Relaxed surfaces of Ir4Ge5Te3 (P1)

Miller indices refer to the conventional cell with roughly a = 6.3 Å, b = 6.3 Å, c = 6.4 Å, alpha = 90.0°, beta = 115.5°, gamma = 90.0°. A slab's termination, or an adsorbate's site, needn't be the most stable one. Unless it was free, the lattice is the bulk crystal's, which may come from another functional.

A (100) slab (10 Ge, 8 Ir and 6 Te atoms), relaxed in r2SCAN+rVV10 with the first 12 atoms held:
24
Lattice="6.3293 0 0 -0.0479 6.3997 0 0 0 24.2005" pbc="T T F"
Ge 2.183 1.476 10.1
Ge 0.906 4.687 10.051
Ir 3.073 5.659 10.504
Ir 0.031 2.471 10.57
Te 5.555 0.031 11.212
Te 3.902 3.228 11.242
Ge 0.759 2.559 12.959
Te 2.308 5.789 13.044
Ir 6.249 0.182 13.721
Ir 3.105 3.345 13.777
Ge 5.392 4.311 14.148
Ge 4.079 1.151 14.176
Te 2.365 3.193 7.012
Ge 0.823 6.346 7.598
Ir 0.005 4.099 7.945
Ir 3.108 0.884 8.012
Ge 5.412 1.795 8.274
Ge 4.093 5.027 8.268
Ge 0.848 0.924 15.893
Ge 2.097 4.072 15.926
Ir 3.099 1.806 16.235
Ir 6.182 5.005 16.233
Te 5.511 2.649 17.183
Te 3.756 5.862 17.154

A (001) slab (10 Ge, 8 Ir and 6 Te atoms), relaxed in r2SCAN+rVV10 with the first 12 atoms held:
24
Lattice="6.3293 0 0 -0.0545 6.3612 0 0 0 24.3939" pbc="T T F"
Te 5.555 1.823 10.062
Ge 4.079 4.986 10.26
Ir 3.121 0.861 10.474
Ir 6.249 4.172 10.956
Ge 0.954 0.048 11.174
Te 2.356 3.23 11.4
Te 3.95 0.533 12.994
Ge 5.44 3.628 13.202
Ir 0.024 5.971 13.407
Ir 3.153 2.893 13.929
Ge 2.177 5.134 14.122
Ge 0.807 1.824 14.31
Te 3.893 3.121 6.972
Ge 5.379 6.217 7.593
Ir 6.307 2.134 7.692
Ir 3.161 5.358 8.112
Ge 2.211 1.289 8.206
Ge 0.809 4.41 8.454
Te 5.548 5.578 15.975
Ge 4.158 2.422 16.134
Ir 3.101 4.699 16.27
Ir 0.074 1.597 16.618
Ge 1.02 3.713 16.708
Te 2.464 0.603 17.335

A (11-1) slab (15 Ge, 12 Ir and 9 Te atoms), relaxed in r2SCAN+rVV10 with the first 14 atoms held:
36
Lattice="6.9244 0 0 -3.4328 8.3327 0 0 0 26.2425" pbc="T T F"
Ge 1.619 6.211 10.941
Ge 5.259 3.564 11.231
Te 1.641 3.54 11.433
Te -0.08 0.54 12.431
Ge 3.513 0.766 12.444
Ir 3.659 3.11 13.028
Ir 1.466 7.187 13.147
Ir -1.453 7.31 13.057
Ir -0.231 3.067 13.246
Ge -0.082 5.416 13.795
Te 3.523 5.64 13.803
Ge 1.721 2.739 14.771
Ge 5.046 2.725 15.012
Ge 1.761 0.078 15.302
Te -1.786 7.415 7.448
Ge 1.864 8.206 7.776
Te 3.414 4.014 8.233
Ge 0.018 4.292 8.616
Ir 5.459 2.426 9.032
Ir 0.237 6.642 8.953
Ir 1.448 2.395 9.142
Ir 3.236 6.573 9.123
Ge -0.007 0.584 9.796
Te 3.475 0.844 9.78
Ge -1.688 6.173 10.698
Te 5.082 0.028 15.552
Te -0.083 5.303 16.521
Ge 3.42 5.543 16.466
Ir 1.938 3.739 17.018
Ir 4.838 3.678 17.208
Ir -3.219 7.872 17.188
Ir -0.317 7.844 17.345
Ge 3.276 1.878 17.642
Te 0.014 2.192 18.038
Ge 1.734 7.586 18.496
Ge -1.899 6.298 18.596

A (010) slab (10 Ge, 8 Ir and 6 Te atoms), relaxed in r2SCAN+rVV10 with the first 11 atoms held:
24
Lattice="6.3614 0 0 -2.6314 5.8339 0 0 0 25.6413" pbc="T T F"
Te 3.209 2.137 10.409
Ir 0.834 1.214 11.158
Ir 2.866 4.669 11.193
Te 0.5 3.737 11.973
Ge 4.951 1.004 12.152
Ge 3.582 3.952 13.489
Te 1.776 0.812 13.602
Ir 4.119 1.709 14.312
Ir -0.445 4.161 14.422
Ge 1.762 5.067 15.165
Ge -0.015 1.932 15.311
Te 1.933 0.759 7.129
Ge 3.475 4.003 7.64
Ir 4.159 1.764 8.099
Ir -0.538 4.152 8.173
Ge 0.092 1.89 8.924
Ge 1.662 5.186 8.873
Ge -1.235 4.875 10.298
Ge -1.262 4.833 16.589
Te 3.137 2.092 16.854
Ir 2.763 4.713 17.322
Ir 0.679 1.195 17.403
Te 0.517 3.717 18.392
Ge 4.906 0.908 18.602
